Relaxed crystal structures

CrNiC (R-3m), relaxed in r2SCAN:
{"group": "R-3m", "cell": {"a": 2.893, "c": 24.272}, "sites": [["Cr", "6c", 0, 0, 0.1222], ["Ni", "6c", 0, 0, 0.3732], ["C", "6c", 0, 0, 0.2515]]}

CrNiC (Pmn21), relaxed in r2SCAN:
{"group": "Pmn2_1", "cell": {"a": 3.022, "b": 4.445, "c": 4.558}, "sites": [["Cr", "2a", 0, 0.104, 0.25], ["Ni", "2a", 0, 0.4109, 0.7224], ["C", "2a", 0, 0.7434, -0.0029]]}

CrNiC (Pnma), relaxed in r2SCAN:
{"group": "Pnma", "cell": {"a": 7.526, "b": 2.982, "c": 5.035}, "sites": [["Ni", "4c", 0.1089, 0.25, 0.6158], ["Cr", "4c", 0.118, 0.25, 0.1211], ["C", "4c", 0.828, 0.25, 0.1296]]}

CrNiC (Pnma), no spin, relaxed in r2SCAN:
{"group": "Pnma", "cell": {"a": 7.412, "b": 2.953, "c": 5.033}, "sites": [["Ni", "4c", 0.1108, 0.25, 0.6136], ["Cr", "4c", 0.1183, 0.25, 0.1146], ["C", "4c", 0.8293, 0.25, 0.1302]]}

CrNiC (P21/m), relaxed in r2SCAN:
{"group": "P2_1/m", "cell": {"a": 3.942, "b": 2.945, "c": 5.047, "beta": 107.31}, "sites": [["Cr", "2e", 0.2831, 0.75, 0.0786], ["Ni", "2e", 0.2666, 0.75, 0.5652], ["C", "2e", 0.1548, 0.25, 0.7994]]}

CrNiC (Pbcm), relaxed in r2SCAN:
{"group": "Pbcm", "cell": {"a": 4.409, "b": 4.993, "c": 5.126}, "sites": [["Cr", "4c", 0.0677, 0.25, 0], ["Ni", "4d", 0.5722, 0.1291, 0.25], ["C", "4d", 0.1835, 0.9589, 0.25]]}

CrNiC (P21/m), relaxed in r2SCAN:
{"group": "P2_1/m", "cell": {"a": 6.269, "b": 2.84, "c": 8.07, "beta": 128.82}, "sites": [["Cr", "2e", 0.1848, 0.25, 0.1628], ["Cr", "2e", 0.3113, 0.75, 0.4723], ["Ni", "2e", 0.1845, 0.25, 0.6693], ["Ni", "2e", 0.3173, 0.75, 0.9817], ["C", "2e", 0.943, 0.75, 0.1656], ["C", "2e", 0.4835, 0.75, 0.3013]]}

CrNiC (Pmm2), relaxed in r2SCAN:
{"group": "Pmm2", "cell": {"a": 2.673, "b": 2.6, "c": 23.464}, "sites": [["Cr", "1a", 0, 0, 0], ["Cr", "1c", 0.5, 0, 0.0978], ["Cr", "1a", 0, 0, 0.1975], ["Cr", "1c", 0.5, 0, 0.297], ["Cr", "1a", 0, 0, 0.3964], ["Cr", "1c", 0.5, 0, 0.496], ["C", "1d", 0.5, 0.5, 0.0309], ["C", "1b", 0, 0.5, 0.1313], ["C", "1d", 0.5, 0.5, 0.2308], ["C", "1b", 0, 0.5, 0.3304], ["C", "1d", 0.5, 0.5, 0.4302], ["C", "1b", 0, 0.5, 0.5285], ["Ni", "1a", 0, 0, 0.5892], ["Ni", "1d", 0.5, 0.5, 0.66], ["Ni", "1a", 0, 0, 0.7259], ["Ni", "1d", 0.5, 0.5, 0.7933], ["Ni", "1a", 0, 0, 0.8603], ["Ni", "1d", 0.5, 0.5, 0.9278]]}

CrNiC (C2/m), relaxed in r2SCAN:
{"group": "C2/m", "cell": {"a": 8.768, "b": 2.774, "c": 10.186, "beta": 113.97}, "sites": [["Cr", "4i", 0.3839, 0, 0.0554], ["Cr", "4i", 0.1856, 0, 0.1997], ["Ni", "4i", 0.5109, 0, 0.3195], ["Ni", "4i", 0.8399, 0, 0.4494], ["C", "4i", 0.8391, 0, 0.1865], ["C", "2a", 0, 0, 0], ["C", "2d", 0, 0.5, 0.5]]}

CrNiC (Pmc21), relaxed in r2SCAN:
{"group": "Pmc2_1", "cell": {"a": 2.751, "b": 4.175, "c": 4.974}, "sites": [["Cr", "2b", 0.5, 0.4161, 0.323], ["Ni", "2a", 0, 0.906, 0.1919], ["C", "2a", 0, 0.321, 0.0339]]}

CrNiC (Pnma), relaxed in r2SCAN:
{"group": "Pnma", "cell": {"a": 15.063, "b": 2.964, "c": 5.04}, "sites": [["Cr", "4c", 0.07, 0.75, 0.0257], ["Ni", "4c", 0.0666, 0.75, 0.5176], ["C", "4c", 0.0415, 0.25, 0.7724], ["Cr", "4c", 0.1825, 0.25, 0.7789], ["Ni", "4c", 0.1799, 0.25, 0.2834], ["C", "4c", 0.2132, 0.75, 0.0264]]}

CrNiC (Pc), relaxed in r2SCAN:
{"group": "Pc", "cell": {"a": 5.024, "b": 9.769, "c": 5.058, "beta": 111.35}, "sites": [["Cr", "2a", 0, 0.06, 0], ["Cr", "2a", 0.0062, 0.2186, 0.4729], ["Cr", "2a", 0.4701, 0.2147, 0.0117], ["Cr", "2a", 0.4901, 0.0593, 0.4729], ["Ni", "2a", 0.2164, 0.4607, 0.729], ["Ni", "2a", 0.5231, 0.3208, 0.5227], ["Ni", "2a", 0.7397, 0.4569, 0.2551], ["Ni", "2a", 0.9599, 0.3247, 0.9615], ["C", "2a", 0.2415, 0.2267, 0.2374], ["C", "2a", 0.2435, 0.0833, 0.74], ["C", "2a", 0.5826, 0.3915, 0.8839], ["C", "2a", 0.7424, 0.079, 0.2349]]}
